Relaxed surfaces of K3CrGaN4 (Pnna)

Miller indices refer to the conventional cell with roughly a = 6.3 Å, b = 9.9 Å, c = 10.2 Å. A slab's termination, or an adsorbate's site, needn't be the most stable one. Unless it was free, the lattice is the bulk crystal's, which may come from another functional.

A (101) slab (8 Cr, 8 Ga, 24 K and 32 N atoms), relaxed in r2SCAN:
72
Lattice="9.7071 0 0 0 11.9598 0 0 0 26.8669" pbc="T T F"
K 6.487 4.435 8.074
K 3.044 1.413 8.714
K 9.518 0.801 8.962
N 4.106 3.846 9.231
K 4.485 7.081 9.159
K 9.159 7.656 9.207
N 8.415 3.297 9.422
N 0.754 10.164 9.473
N 6.034 9.396 9.668
K 6.275 0.745 9.784
N 0.888 5.276 9.904
Ga 2.469 4.221 10.194
N 3.956 11.416 10.226
Cr 0.03 3.799 10.412
N 1.281 2.606 10.492
Ga 2.379 10.335 10.485
N 6.13 5.356 10.635
Cr 4.812 9.9 10.743
Cr 4.89 4.18 10.841
N 3.53 8.759 10.89
N 8.376 11.5 10.996
Ga 7.335 3.798 11.092
Cr 9.671 10.365 11.059
Ga 7.25 9.82 11.225
N 5.752 2.77 11.536
N 8.859 8.839 11.584
N 3.592 4.703 11.821
K 1.51 7.219 11.862
N 8.96 4.018 12.049
K 3.271 1.287 12.127
N 1.241 10.832 12.101
N 5.679 10.078 12.309
K 4.903 7.125 12.6
K 9.68 1.265 12.685
K 8.173 6.579 12.98
K 6.402 0.561 13.23
K 1.548 4.301 13.637
K 3.319 10.242 13.887
K 4.826 3.597 14.182
K 0.049 9.696 14.267
N 0.825 6.743 14.557
K 8.124 3.575 14.74
N 4.106 0.843 14.818
N 6.095 5.989 14.766
N 8.446 0.159 15.046
K 6.363 9.602 15.004
N 0.899 2.092 15.331
N 4.005 7.983 15.282
Ga 2.396 7.001 15.642
Ga 2.482 1.063 15.775
Cr 4.818 6.456 15.808
N 3.523 5.321 15.871
Cr 0.036 0.682 16.026
N 8.384 8.062 15.977
Cr 9.666 6.921 16.124
N 1.276 11.465 16.232
N 6.135 2.256 16.375
Ga 7.233 6.486 16.382
Cr 4.883 1.062 16.455
N 8.81 5.406 16.641
Ga 7.323 0.641 16.672
N 5.742 11.545 16.962
K 1.421 4.116 17.083
N 1.18 7.425 17.199
N 3.561 1.564 17.445
N 5.608 6.657 17.394
N 8.96 1.016 17.636
K 4.306 9.166 17.659
K 9.338 9.74 17.708
K 4.664 4.061 17.905
K 7.898 3.448 18.153
K 1.633 0.427 18.793

A (001) slab (8 Cr, 8 Ga, 24 K and 32 N atoms), relaxed in r2SCAN:
72
Lattice="6.2532 0 0 0 9.7071 0 0 0 34.3281" pbc="T T F"
K 3.812 1.435 7.846
K 5.568 8.272 7.846
K 4.69 4.854 8.2
N 2.302 3.599 8.358
N 0.824 6.108 8.358
N 0.281 0.837 8.78
N 2.845 8.87 8.78
Cr 1.563 4.854 9.259
Ga 1.085 2.427 9.461
Ga 2.042 7.281 9.461
Cr 1.563 0 9.759
N 0.295 4 10.23
N 2.832 5.707 10.23
N 2.236 1.268 10.689
N 0.891 8.439 10.689
K 4.69 0 11.02
K 3.986 3.325 11.272
K 5.394 6.382 11.272
K 0.872 3.328 12.86
K 2.255 6.379 12.86
K 1.563 0 13.116
N 5.359 1.268 13.424
N 4.02 8.439 13.424
N 3.427 4.019 13.887
N 5.953 5.688 13.887
Cr 4.69 0 14.366
Ga 4.216 2.427 14.62
Ga 5.164 7.28 14.62
Cr 4.69 4.854 14.872
N 3.428 0.835 15.351
N 5.951 8.872 15.351
N 5.357 3.586 15.815
N 4.023 6.121 15.815
K 1.563 4.854 16.097
K 0.878 1.523 16.351
K 2.248 8.184 16.351
K 4.005 1.523 17.977
K 5.375 8.184 17.977
K 4.69 4.854 18.231
N 2.231 3.586 18.513
N 0.896 6.121 18.513
N 0.302 0.835 18.977
N 2.825 8.872 18.977
Cr 1.563 4.854 19.456
Ga 1.09 2.427 19.708
Ga 2.037 7.28 19.708
Cr 1.563 0 19.962
N 0.3 4.019 20.441
N 2.826 5.688 20.441
N 2.233 1.268 20.904
N 0.894 8.439 20.904
K 4.69 0 21.212
K 3.998 3.328 21.468
K 5.381 6.379 21.468
K 0.86 3.325 23.056
K 2.267 6.382 23.056
K 1.563 0 23.308
N 5.362 1.268 23.639
N 4.017 8.439 23.639
N 3.422 4 24.099
N 5.958 5.707 24.099
Cr 4.69 0 24.569
Ga 4.211 2.427 24.867
Ga 5.168 7.281 24.867
Cr 4.69 4.854 25.069
N 3.408 0.837 25.549
N 5.972 8.87 25.549
N 5.429 3.599 25.97
N 3.951 6.108 25.97
K 1.563 4.854 26.128
K 0.685 1.435 26.482
K 2.441 8.272 26.482

A (121) slab (12 Cr, 12 Ga, 36 K and 48 N atoms), relaxed in r2SCAN with the first 42 atoms held:
108
Lattice="11.9598 0 0 5.4208 14.418 0 0 0 26.2214" pbc="T T F"
N 6.741 7.101 11.121
K 3.553 3.477 11.197
N 16.136 13.825 11.264
N 12.086 3.287 11.369
K 12.709 13.636 11.436
N 9.522 10.011 11.512
Ga 6.528 5.25 11.588
Ga 12.508 5.25 11.588
K 9.678 1.922 11.84
K 12.388 9.131 11.84
N 4.79 10.577 12.027
N 14.097 11.34 12.137
N 8.145 4.212 12.211
K 9.28 7.293 12.224
K 4.272 0.561 12.659
N 6.811 1.678 12.747
K 6.729 12.417 12.774
Cr 12.539 3.22 13.021
N 5.492 4.392 12.959
Cr 15.25 10.429 13.021
N 10.156 12.264 12.978
Cr 6.992 3.416 13.2
N 14.797 8.79 13.243
Cr 9.703 10.625 13.2
N 2.08 2.244 13.262
K 6.263 8.636 13.448
N 12.72 4.958 13.475
K 3.301 6.074 13.562
N 11.387 2.424 14.011
K 15.672 13.761 13.997
N 10.855 9.714 14.085
N 8.203 10.476 14.194
K 9.854 4.714 14.382
K 12.564 11.923 14.382
Ga 1.044 1.385 14.633
Ga 7.024 1.385 14.633
N 15.431 11.042 14.71
K 12.243 7.418 14.786
N 7.445 3.348 14.853
K 4.019 3.159 15.024
N 8.817 7.229 14.957
N 6.252 13.952 15.1
N 8.934 13.841 7.766
K 6.428 12.897 7.912
Ga 3.554 1.365 8.066
K 3.769 5.313 8.074
N 12.794 5.895 8.081
K 15.4 9.564 8.089
K 12.854 12.733 8.112
Ga 9.734 1.52 8.244
K 12.535 3.198 8.438
N 5.379 7.521 8.647
N 11.349 0.448 8.685
N 8.003 6.971 8.654
K 10.355 8.487 8.996
N 15.59 12.144 9.102
N 13.365 8.211 9.28
N 8.722 0.298 9.381
Cr 6.559 6.592 9.42
Cr 9.32 13.679 9.426
K 9.463 4.844 9.539
N 6.172 4.876 9.607
Cr 12.949 6.612 9.578
Cr 15.68 13.877 9.598
K 6.586 2.144 9.799
N 10.806 12.749 9.756
N 4 0.936 9.967
K 6.982 9.798 10.288
N 8.081 12.809 10.313
N 2.194 5.729 10.527
N 11.428 6.497 10.609
K 1.143 0.728 10.829
K 3.844 7.927 10.876
Ga 9.692 11.853 11.032
Ga 15.718 11.863 11.021
Ga 9.234 9.191 15.201
Ga 15.26 9.201 15.189
K 9.149 13.126 15.345
K 6.429 5.907 15.393
N 8.104 0.139 15.612
N 5.378 0.907 15.694
N 4.912 8.244 15.909
K 6.01 11.256 15.934
N 3.572 5.699 16.254
K 12.946 4.491 16.423
N 14.147 8.304 16.465
Cr 6.583 0.024 16.643
N 1.401 1.759 16.614
Cr 9.272 7.177 16.624
K 10.069 1.791 16.682
Cr 1.013 0.043 16.801
N 10.81 6.338 16.84
Cr 3.672 7.374 16.795
N 11.588 12.843 16.942
N 9.363 8.91 17.119
K 14.597 12.567 17.225
N 8.183 6.188 17.537
N 7.614 13.533 17.574
N 16.949 14.082 17.568
K 6.997 3.438 17.784
Ga 9.798 5.115 17.978
N 6.737 0.741 18.14
K 3.803 1.323 18.147
K 12.098 8.321 18.11
K 9.553 11.49 18.132
Ga 4.018 5.27 18.155
K 6.565 8.156 18.309
N 4.059 7.212 18.455

A (010) slab (8 Cr, 8 Ga, 24 K and 32 N atoms), relaxed in r2SCAN:
72
Lattice="6.2532 0 0 0 10.1948 0 0 0 34.9742" pbc="T T F"
Ga 4.214 2.72 7.733
K 0.999 4.08 8.609
K 3.996 6.222 8.596
N 5.445 1.646 8.84
N 2.352 8.545 8.977
N 3.648 3.574 9.473
N 0.505 6.718 9.451
K 4.911 9.318 9.742
K 1.676 0.909 9.823
Cr 4.792 2.463 10.207
Cr 1.63 7.728 10.225
N 6.089 3.256 11.143
N 2.891 6.848 11.183
N 4.026 1.395 11.367
N 0.875 8.805 11.421
K 2.27 4.286 11.737
K 5.355 5.799 11.725
Ga 5.142 2.454 12.633
Ga 1.973 7.698 12.661
K 2.157 0.849 13.381
K 5.266 9.311 13.4
N 3.998 3.712 13.782
N 0.823 6.478 13.795
N 5.852 1.722 14.25
N 2.712 8.433 14.274
K 1.492 4.03 15.024
Cr 4.621 2.768 15.055
K 4.607 6.141 15.052
Cr 1.476 7.408 15.08
N 3.328 1.831 15.884
N 0.202 8.355 15.916
N 5.309 3.711 16.322
N 2.156 6.445 16.332
K 0.821 0.783 16.548
K 3.949 9.41 16.567
Ga 4.147 2.54 17.472
Ga 1.021 7.637 17.502
K 0.823 4.312 18.407
K 3.948 5.88 18.426
N 5.282 1.348 18.643
N 2.182 8.809 18.653
N 3.329 3.258 19.058
N 0.201 6.928 19.091
K 1.48 1.044 19.923
Cr 4.603 2.311 19.894
Cr 1.494 7.865 19.919
K 4.618 9.127 19.95
N 5.839 3.336 20.7
N 2.726 6.82 20.724
N 3.949 1.38 21.179
N 0.871 8.809 21.192
K 2.139 4.214 21.574
K 5.284 5.946 21.593
Ga 5.099 2.601 22.313
Ga 2.016 7.552 22.341
K 2.229 0.702 23.25
K 5.397 9.383 23.238
N 4.002 3.708 23.553
N 0.9 6.493 23.607
N 6.017 1.751 23.791
N 2.962 8.353 23.831
Cr 4.757 2.63 24.749
Cr 1.665 7.56 24.767
K 1.784 4.221 25.232
K 4.802 6.006 25.151
N 3.631 1.62 25.523
N 0.522 8.671 25.501
N 5.478 3.448 25.997
N 2.319 6.743 26.134
K 0.87 1.125 26.378
K 4.125 9.178 26.365
Ga 1.088 7.817 27.241

A (010) slab (8 Cr, 8 Ga, 24 K and 32 N atoms), relaxed in r2SCAN with the first 36 atoms held:
72
Lattice="6.2532 0 0 0 10.1948 0 0 0 34.0692" pbc="T T F"
Ga 5.164 2.549 12.634
Ga 2.037 7.646 12.634
K 2.25 0.811 13.538
K 5.377 9.384 13.538
N 4.021 3.744 13.793
N 0.894 6.45 13.793
N 5.951 1.817 14.225
N 2.825 8.378 14.225
Cr 4.69 2.803 15.06
K 1.563 4.035 15.06
K 4.69 6.159 15.06
Cr 1.563 7.392 15.06
N 3.429 1.817 15.896
N 0.302 8.378 15.896
N 5.359 3.744 16.328
N 2.232 6.45 16.328
K 0.876 0.811 16.582
K 4.003 9.384 16.582
Ga 4.216 2.549 17.487
Ga 1.089 7.646 17.487
K 0.876 4.287 18.392
K 4.003 5.908 18.392
N 5.359 1.353 18.646
N 2.232 8.842 18.646
N 3.429 3.281 19.079
N 0.302 6.914 19.079
K 1.563 1.062 19.914
Cr 4.69 2.295 19.914
Cr 1.563 7.9 19.914
K 4.69 9.133 19.914
N 5.951 3.281 20.749
N 2.825 6.914 20.749
N 4.021 1.353 21.181
N 0.894 8.842 21.181
K 2.25 4.287 21.436
K 5.377 5.908 21.436
Ga 4.155 2.571 7.722
Ga 1.028 7.624 7.722
K 0.955 4.047 8.536
K 4.082 6.148 8.536
N 5.411 1.589 8.893
N 2.284 8.605 8.893
N 3.578 3.502 9.438
N 0.452 6.693 9.438
K 1.633 0.902 9.888
K 4.76 9.293 9.888
Cr 4.749 2.462 10.216
Cr 1.622 7.733 10.216
N 6.04 3.326 11.099
N 2.914 6.869 11.099
N 4.01 1.437 11.429
N 0.883 8.758 11.429
K 2.255 4.302 11.716
K 5.381 5.893 11.716
Ga 5.142 2.582 22.349
Ga 2.016 7.613 22.349
K 2.21 0.826 23.177
K 5.336 9.368 23.177
N 3.996 3.681 23.552
N 0.869 6.514 23.552
N 5.976 1.695 23.852
N 2.85 8.5 23.852
Cr 4.712 2.608 24.78
Cr 1.586 7.587 24.78
K 1.731 4.206 25.143
K 4.857 5.989 25.143
N 3.558 1.626 25.549
N 0.431 8.569 25.549
N 5.445 3.426 26.023
N 2.319 6.769 26.023
K 0.835 1.055 26.302
K 3.961 9.14 26.302

A (101) slab (8 Cr, 8 Ga, 24 K and 32 N atoms), relaxed in r2SCAN with the first 24 atoms held:
72
Lattice="9.7071 0 0 0 11.9598 0 0 0 25.5745" pbc="T T F"
N 5.689 2.782 10.814
N 8.872 8.762 10.814
K 3.332 1.309 11.293
N 3.586 4.735 11.317
K 1.522 7.288 11.293
N 1.267 10.715 11.317
N 8.872 4.03 11.58
N 5.689 10.01 11.58
K 0 1.164 12.01
K 4.854 7.143 12.01
K 6.375 0.59 12.464
K 8.185 6.57 12.464
K 1.522 4.272 13.11
K 3.332 10.251 13.11
K 4.854 3.698 13.565
K 0 9.678 13.565
N 4.018 0.832 13.995
N 0.835 6.811 13.995
N 8.44 0.127 14.257
K 8.185 3.553 14.282
N 6.121 6.107 14.257
K 6.375 9.533 14.282
N 0.835 2.08 14.76
N 4.018 8.059 14.76
K 3.277 1.717 8.071
K 1.577 7.697 8.071
K 9.654 0.916 8.336
K 4.906 6.896 8.336
N 4.023 4.173 8.675
N 0.83 10.152 8.675
N 8.45 3.373 8.93
N 6.111 9.353 8.93
K 6.393 0.795 9.029
K 8.168 6.775 9.029
N 0.814 5.409 9.446
N 4.04 11.389 9.446
Ga 2.418 4.388 9.715
Ga 2.436 10.368 9.715
Cr 9.703 3.854 9.946
Cr 4.858 9.834 9.946
N 1.297 2.709 9.959
N 3.557 8.688 9.959
N 6.128 5.456 10.231
N 8.433 11.436 10.231
Cr 4.856 4.291 10.257
Cr 9.705 10.271 10.257
Ga 7.279 3.825 10.529
Ga 7.282 9.805 10.529
Ga 2.425 1.036 15.046
Ga 2.428 7.016 15.046
Cr 0.002 0.571 15.317
N 3.579 5.386 15.343
Cr 4.851 6.551 15.317
N 1.274 11.365 15.343
Cr 4.849 1.007 15.628
N 6.151 2.153 15.616
Cr 0.004 6.987 15.628
N 8.41 8.133 15.616
Ga 7.271 0.474 15.859
Ga 7.289 6.454 15.859
N 8.893 5.432 16.128
N 5.667 11.412 16.128
K 1.539 4.066 16.546
K 3.314 10.046 16.546
N 3.596 1.489 16.645
N 1.257 7.469 16.645
N 8.877 0.689 16.9
N 5.684 6.669 16.9
K 4.801 3.945 17.238
K 0.053 9.925 17.238
K 8.13 3.144 17.504
K 6.43 9.124 17.504

A (111) slab (12 Cr, 12 Ga, 36 K and 48 N atoms), relaxed in r2SCAN:
108
Lattice="11.5468 0 0 3.3864 11.4703 0 0 0 29.3441" pbc="T T F"
N 9.211 7.393 7.723
N 9.974 8.191 7.942
Cr 10.824 1.844 8.018
K 7.29 5.237 8.141
N 9.563 0.861 8.278
K 6.316 8.795 8.273
Ga 1.506 0.979 8.437
Ga 3.053 6.565 8.442
N 4.688 5.499 8.554
K 10.612 10.986 9.018
N 3.177 1.581 9.185
K 14.057 10.035 9.201
K 10.696 5.101 9.251
N 11.371 2.572 9.388
N 5.089 10.787 9.504
K 5.509 2.731 9.614
N 7.966 10.537 9.7
Cr 3.188 0.048 10.027
K 2.29 3.869 10.221
Cr 4.858 6.145 10.163
N 6.356 7.028 10.332
N 3.438 7.134 10.348
N 8.36 4.542 10.648
K 9.059 1.851 10.795
K 8.883 7.946 10.787
K 12.511 7.672 11.323
N 4.984 4.824 11.364
N 12.049 10.3 11.429
Ga 6.788 5.501 11.525
Ga 8.385 11.049 11.603
N 6.58 0.841 11.661
K 4.902 9.184 11.661
N 3.227 0.264 11.816
K 0.651 1.308 11.771
N 10.594 5.885 11.948
Cr 9.111 4.882 12.153
Cr 10.71 10.97 12.437
N 9.357 9.809 12.704
K 4.094 2.675 12.851
N 9.681 3.479 12.975
N 1.552 3.694 13.02
Ga 11.382 4.526 13.085
N 7.84 5.71 13.112
K 3.209 6.244 13.05
Ga 12.993 10.33 13.118
N 3.242 10.817 13.572
K 7.209 2.516 13.874
K 7.31 8.319 13.852
N 11.472 11.374 13.922
N 13.295 8.546 14.019
K 10.574 7.701 14.169
N 4.594 8.326 14.3
K 2.402 0.175 14.452
Cr 3.205 9.301 14.542
Cr 1.569 4.003 14.802
K 10.533 1.658 14.892
N 11.727 4.978 15.044
K 5.746 5.602 15.175
N 3.026 4.758 15.325
N 4.848 1.93 15.422
K 9.011 4.985 15.493
K 9.112 10.788 15.47
N 1.532 2.487 15.772
Ga 3.328 2.974 16.226
N 8.481 7.594 16.232
K 13.112 7.06 16.294
Ga 4.939 8.778 16.259
N 3.222 9.61 16.324
N 6.64 9.825 16.369
K 12.227 10.629 16.493
N 6.964 3.495 16.64
Cr 5.611 2.333 16.907
Cr 7.21 8.421 17.191
N 5.727 7.419 17.396
N 9.707 1.569 17.529
K 0.737 0.525 17.573
N 6.355 0.993 17.683
Ga 7.936 2.255 17.741
K 11.419 4.12 17.683
Ga 9.533 7.803 17.82
N 4.272 3.003 17.915
K 3.81 5.632 18.022
N 11.337 8.479 17.98
K 7.262 11.453 18.549
K 7.438 5.358 18.558
N 7.961 8.762 18.696
N 12.883 6.17 18.996
N 9.965 6.275 19.012
K 14.031 9.434 19.123
Cr 11.463 7.159 19.181
Cr 9.747 1.785 19.317
N 8.355 2.767 19.644
K 10.812 10.572 19.73
N 11.232 2.517 19.84
N 4.95 10.731 19.956
K 2.264 3.269 20.143
K 5.625 8.203 20.093
N 9.757 0.252 20.159
K 5.709 2.317 20.326
N 11.633 7.805 20.79
Ga 11.428 0.854 20.907
Ga 13.268 6.739 20.902
N 3.371 0.973 21.066
K 10.005 4.509 21.072
K 9.03 8.067 21.203
Cr 5.497 11.46 21.326
N 6.347 5.112 21.403
N 7.11 5.911 21.621

A (111) slab (20 Cr, 20 Ga, 60 K and 80 N atoms), relaxed in r2SCAN:
180
Lattice="11.5468 0 0 3.3864 11.4703 0 0 0 38.6887" pbc="T T F"
N 9.218 7.393 7.706
N 9.984 8.191 7.917
Cr 10.829 1.859 8.011
K 7.294 5.245 8.147
N 9.567 0.873 8.253
K 6.309 8.793 8.271
Ga 3.056 6.579 8.431
Ga 1.507 0.999 8.457
N 4.7 5.529 8.542
K 10.627 10.983 8.999
N 3.162 1.603 9.235
K 14.059 10.046 9.177
K 10.685 5.104 9.275
N 11.366 2.576 9.39
N 5.091 10.789 9.496
K 5.504 2.74 9.594
N 7.974 10.556 9.667
Cr 3.188 0.046 10.032
K 2.265 3.902 10.235
Cr 4.851 6.154 10.163
N 3.42 7.129 10.347
N 6.34 7.046 10.361
N 8.348 4.56 10.655
K 9.051 1.864 10.771
K 8.873 7.923 10.752
N 4.972 4.821 11.347
K 12.498 7.689 11.324
N 12.111 10.335 11.431
Ga 6.772 5.503 11.54
N 6.598 0.84 11.648
Ga 8.412 11.036 11.569
K 4.865 9.193 11.659
N 3.239 0.213 11.823
K 0.629 1.3 11.794
N 10.574 5.885 11.973
Cr 9.094 4.876 12.17
Cr 10.739 10.97 12.415
N 9.401 9.782 12.632
K 4.076 2.662 12.802
N 9.671 3.458 12.955
N 1.527 3.683 13.022
Ga 11.357 4.514 13.103
N 7.812 5.678 13.141
K 3.202 6.23 13.05
Ga 13.009 10.34 13.15
N 3.229 10.836 13.677
K 7.32 8.302 13.802
K 7.24 2.535 13.866
N 11.463 11.354 13.928
N 13.304 8.523 14.018
K 10.601 7.733 14.113
N 4.613 8.333 14.265
K 2.383 0.19 14.435
Cr 3.206 9.264 14.571
Cr 1.541 3.978 14.811
K 10.456 1.688 14.945
N 11.68 4.92 15.07
K 5.681 5.486 15.188
N 2.978 4.772 15.322
N 4.91 2.069 15.352
K 9.047 10.854 15.35
K 8.976 5.188 15.649
N 1.546 2.463 15.778
Ga 3.34 3.015 16.218
N 8.68 7.916 16.152
Ga 4.993 8.719 16.219
K 13.088 6.973 16.338
N 3.228 9.462 16.361
N 6.603 9.928 16.418
K 12.167 10.493 16.522
N 7.043 3.491 16.739
Cr 5.644 2.357 16.872
Cr 7.303 8.535 17.136
N 5.913 7.382 17.243
K 0.73 0.387 17.473
N 6.337 0.947 17.566
N 9.687 1.385 17.66
K 11.369 3.909 17.686
Ga 7.935 2.15 17.796
Ga 9.599 7.887 17.835
N 4.287 2.987 17.884
K 3.959 5.7 18.338
N 11.374 8.444 18.319
K 3.917 0.071 18.63
N 9.952 6.109 18.71
N 8.012 8.827 18.668
K 7.257 5.41 18.757
N 12.808 5.977 18.929
K 13.982 9.222 19.062
Cr 11.389 6.888 19.236
Cr 9.706 1.598 19.453
K 10.499 10.733 19.627
N 8.287 2.509 19.76
K 2.291 3.075 19.931
N 11.143 2.377 19.979
N 4.923 11.128 20.02
K 5.631 8.414 20.059
N 9.721 0.041 20.37
K 5.589 2.785 20.35
N 5.262 5.498 20.805
Ga 11.496 0.598 20.853
Ga 13.16 6.335 20.893
K 9.726 4.577 21.002
N 11.408 7.1 21.028
N 3.211 7.538 21.123
K 8.818 8.099 21.216
N 3.635 1.103 21.446
Cr 5.631 11.421 21.553
Cr 3.904 6.128 21.816
N 2.505 4.994 21.949
K 12.315 9.462 22.167
N 6.331 10.027 22.271
N 9.706 10.493 22.327
K 8.007 1.512 22.351
N 0.868 0.569 22.536
Ga 6.208 5.47 22.471
Ga 7.941 11.237 22.47
N 8.002 6.022 22.911
K 12.119 3.297 23.039
N 4.638 6.416 23.337
K 3.888 9.102 23.338
N 6.57 3.714 23.367
K 3.867 2.999 23.5
N 9.415 3.565 23.619
K 10.639 6.797 23.743
Cr 8.007 4.507 23.877
Cr 9.729 10.691 24.118
K 7.165 8.295 24.254
N 4.935 0.152 24.423
K 10.494 0.752 24.576
N 11.177 11.433 24.671
K 2.308 5.95 24.822
N 13.019 8.602 24.761
K 2.228 0.183 24.886
N 9.705 9.119 25.012
N 1.736 2.807 25.548
Ga 11.472 9.616 25.539
K 6.346 2.255 25.638
Ga 9.737 3.972 25.586
N 8.021 4.802 25.667
N 11.424 5.027 25.734
K 5.472 5.823 25.887
N 3.533 10.173 26.057
Cr 13.742 8.986 26.274
Cr 12.001 3.609 26.519
N 10.521 2.6 26.715
K 8.919 7.185 26.895
N 6.309 8.273 26.866
N 2.95 7.646 27.04
K 8.07 10.762 27.03
Ga 2.776 2.982 27.148
Ga 4.522 8.92 27.12
N 4.576 3.665 27.341
N 12.37 9.621 27.258
K 8.597 0.796 27.364
K 0.675 0.563 27.936
K 12.044 6.621 27.917
N 1.2 3.925 28.033
N 3.208 1.439 28.328
N 6.128 1.357 28.341
Cr 4.698 2.331 28.526
K 7.284 4.583 28.453
Cr 6.361 8.439 28.657
N 4.961 9.399 29.022
K 4.044 5.745 29.094
N 7.843 9.166 29.193
N 9.729 5.909 29.299
K 10.41 3.381 29.414
N 6.386 6.882 29.454
K 10.422 9.91 29.512
K 13.854 8.972 29.689
N 4.848 2.956 30.146
Ga 8.041 7.486 30.232
Ga 6.492 1.906 30.258
N 11.528 7.612 30.436
K 6.625 11.163 30.418
K 2.254 3.24 30.542
Cr 10.266 6.627 30.678
N 11.11 0.295 30.772
N 0.33 1.092 30.982

A (011) slab (8 Cr, 8 Ga, 24 K and 32 N atoms), relaxed in r2SCAN:
72
Lattice="6.2532 0 0 0 14.077 0 0 0 29.6201" pbc="T T F"
K 5.334 9.142 7.835
Ga 4.936 13.335 7.824
N 3.787 0.853 7.852
K 1.307 1.819 8.135
N 2.716 8.129 8.086
K 1.917 12.601 9.325
Cr 4.474 1.212 9.385
K 4.15 5.94 9.356
N 5.355 2.737 9.536
N 0.72 7.054 9.485
Cr 1.842 8.328 9.483
N 5.592 13.943 9.617
N 0.979 9.888 9.655
N 3.188 1.346 10.612
K 0.918 4.539 10.751
N 2.975 8.316 10.899
K 5.283 11.5 10.903
Ga 4.227 2.893 11.156
Ga 2.009 9.926 11.353
K 0.767 0.852 11.738
N 3.564 4.577 11.781
K 5.482 7.903 11.84
N 2.693 11.627 11.952
K 3.933 13.947 12.838
N 5.321 2.744 12.887
K 2.322 6.724 12.977
N 0.81 9.867 12.956
Cr 4.726 4.327 13.135
N 6.056 5.537 13.136
Cr 1.471 11.434 13.249
N 0.198 12.691 13.224
K 1.576 3.343 14.067
K 4.623 10.467 14.131
N 3.99 4.543 14.678
Ga 5.218 6.131 14.762
N 4.096 7.811 14.805
N 2.157 11.581 14.815
N 2.264 0.771 14.942
Ga 1.035 13.261 14.858
K 1.63 8.925 15.49
K 4.677 1.972 15.553
N 6.055 6.7 16.396
Cr 4.782 7.958 16.371
Cr 1.528 0.988 16.485
N 0.198 13.854 16.484
K 3.931 12.667 16.643
N 0.932 2.571 16.734
N 5.443 9.525 16.664
K 2.32 5.445 16.783
N 3.56 7.764 17.668
N 2.69 0.738 17.839
K 0.771 11.489 17.78
K 5.487 4.463 17.882
Ga 4.244 9.466 18.267
Ga 2.027 2.422 18.464
K 0.97 7.891 18.717
N 3.278 11.076 18.722
K 5.335 0.776 18.869
N 3.065 3.969 19.008
N 0.662 5.449 20.003
N 5.275 9.503 19.965
N 0.899 2.578 20.084
Cr 4.412 11.064 20.137
N 5.534 12.337 20.135
Cr 1.78 4.103 20.235
K 4.336 6.79 20.295
K 2.103 13.452 20.264
K 4.946 3.496 21.485
N 3.537 11.262 21.534
N 2.466 4.462 21.768
Ga 1.317 6.057 21.796
K 0.919 10.25 21.785
